Relaxed surfaces of RhSBi (P213)

Miller indices refer to the conventional cell with roughly a = 6.2 Å. A slab's termination, or an adsorbate's site, needn't be the most stable one. Unless it was free, the lattice is the bulk crystal's, which may come from another functional.

A (100) slab (8 Bi, 8 Rh and 8 S atoms), relaxed in r2SCAN:
24
Lattice="6.1833 0 0 0 6.1833 0 0 0 25.3132" pbc="T T F"
Bi 2.209 0.919 7.192
S 0.733 3.955 7.463
Rh 6.074 6.058 8.027
Rh 2.832 3.227 8.392
S 3.78 5.487 8.649
Bi 5.34 2.317 8.769
S 2.341 2.265 10.373
Bi 0.795 5.339 10.356
Rh 3.211 0.101 10.972
Rh 0.093 2.9 11.235
S 5.434 0.695 11.835
Bi 3.86 3.834 11.883
Bi 2.323 0.742 13.43
S 0.75 3.787 13.478
Rh 6.09 5.992 14.078
Rh 2.972 3.193 14.341
S 3.842 5.357 14.94
Bi 5.388 2.248 14.957
Bi 0.843 5.409 16.544
S 2.403 2.395 16.664
Rh 3.352 0.135 16.922
Rh 0.11 2.966 17.286
S 5.45 0.863 17.85
Bi 3.975 4.011 18.121

A (210) slab (16 Bi, 16 Rh and 16 S atoms), relaxed in r2SCAN:
48
Lattice="6.1833 0 0 0 13.8263 0 0 0 25.4082" pbc="T T F"
Bi 5.036 0.34 8
Bi 3.955 3.736 8.138
S 5.611 10.605 8.101
S 3.985 7.361 8.325
Rh 6.077 8.385 8.502
Rh 3.676 11.691 8.532
S 1.946 13.146 8.564
S 0.296 2.615 8.844
Bi 0.909 5.909 8.852
Bi 2.38 9.359 8.907
Rh 2.823 1.468 9.083
Rh 0.013 12.305 9.672
Rh 3.339 5.663 9.953
S 5.535 5.225 10.919
S 3.887 1.798 11.039
Bi 5.378 8.603 11.013
Bi 3.916 12.013 11.114
Rh 6.075 2.837 11.175
Bi 0.792 0.352 11.533
Rh 2.929 9.565 11.545
Bi 2.352 3.836 11.627
S 0.735 10.679 11.562
S 2.379 7.204 11.728
Rh 3.232 0.193 12.732
Rh 0.14 6.721 12.677
S 5.471 13.536 13.68
Bi 5.443 3.077 13.782
S 3.827 10.06 13.846
Bi 3.884 6.562 13.875
Rh 6.021 11.175 13.864
Rh 2.984 4.076 14.234
Bi 0.824 8.727 14.294
S 0.795 5.116 14.369
Bi 2.286 12.136 14.395
S 2.444 1.688 14.489
Rh 0.247 1.25 15.455
Rh 3.104 8.435 15.736
Rh 5.915 5.445 16.325
Bi 5.472 11.381 16.502
Bi 4.001 1.004 16.556
S 3.388 4.298 16.564
S 5.037 7.594 16.844
Rh 0.584 9.048 16.876
Rh 2.985 12.354 16.906
S 0.893 13.379 17.083
Bi 0.863 3.177 17.27
S 2.519 10.135 17.307
Bi 1.945 6.574 17.408

A (110) slab (12 Bi, 12 Rh and 12 S atoms), relaxed in r2SCAN:
36
Lattice="6.1833 0 0 0 8.7445 0 0 0 27.6899" pbc="T T F"
S 6.08 6.501 7.466
Bi 2.473 5.595 8.18
Rh 5.891 4.466 8.365
S 3.971 3.277 8.504
Rh 0.167 8.416 8.609
Bi 3.67 0.008 9.117
Bi 0.774 2.175 9.417
Rh 3.227 2.369 10.546
S 0.67 7.626 10.631
Bi 5.279 5.514 10.673
Rh 2.845 6.61 10.687
S 5.428 2.16 11.594
S 2.302 4.389 11.695
Rh 6.016 0.011 12.588
Bi 2.275 1.123 12.714
S 3.768 7.719 12.739
Rh 0.088 4.181 12.758
Bi 3.829 4.368 13.841
Bi 0.738 6.563 13.849
Rh 3.18 6.75 14.932
Bi 5.367 1.064 14.976
S 0.677 3.212 14.951
Rh 2.924 2.175 15.102
S 5.393 6.541 15.995
S 2.336 0.027 16.096
Rh 5.937 4.32 17.003
Bi 2.187 5.417 17.017
S 3.762 3.304 17.059
Rh 0.135 8.562 17.144
Bi 3.866 0.012 18.273
Bi 0.579 2.179 18.573
Rh 3.259 2.515 19.081
S 0.879 7.654 19.186
Rh 2.799 6.464 19.325
Bi 5.564 5.336 19.51
S 2.989 4.43 20.224

A (201) slab (16 Bi, 16 Rh and 16 S atoms), relaxed in r2SCAN:
48
Lattice="6.1833 0 0 0 13.8263 0 0 0 24.937" pbc="T T F"
S 6.034 12.803 7.413
S 0.843 9.174 7.506
Bi 0.812 3.794 7.904
Rh 0.102 1.17 7.964
Bi 5.371 7.146 7.977
Rh 2.925 8.364 8.222
Bi 2.406 12.247 8.335
Bi 3.665 1.75 8.416
Rh 5.96 10.998 8.841
Rh 3.197 4.39 9.046
S 3.876 10.022 9.415
S 2.316 6.549 9.484
S 5.446 4.472 9.97
S 0.657 1.01 10.108
Rh 2.868 0.079 10.443
Rh 0.115 6.716 10.466
Bi 0.75 9.315 10.731
Bi 5.297 12.767 10.735
Bi 2.295 3.803 11.447
Bi 3.889 7.282 11.476
Rh 6.058 2.692 11.588
Rh 3.185 9.862 11.735
S 3.842 1.783 12.048
S 2.307 12.135 12.111
S 5.399 9.987 12.826
S 0.75 6.513 12.889
Rh 0.093 12.26 13.202
Rh 2.966 5.604 13.349
Bi 0.798 1.014 13.461
Bi 5.387 4.493 13.49
Bi 2.205 9.355 14.202
Bi 3.841 12.807 14.206
Rh 3.207 1.58 14.471
Rh 5.96 8.217 14.494
S 3.748 7.286 14.829
S 2.354 3.824 14.967
S 5.408 1.747 15.453
S 0.784 12.1 15.522
Rh 0.106 3.906 15.891
Rh 2.868 11.124 16.096
Bi 0.573 6.546 16.521
Bi 5.498 9.875 16.602
Rh 6.016 13.758 16.715
Bi 2.279 1.15 16.96
Bi 3.903 4.501 17.033
Rh 3.194 7.125 16.973
S 3.934 12.948 17.431
S 2.942 9.319 17.524
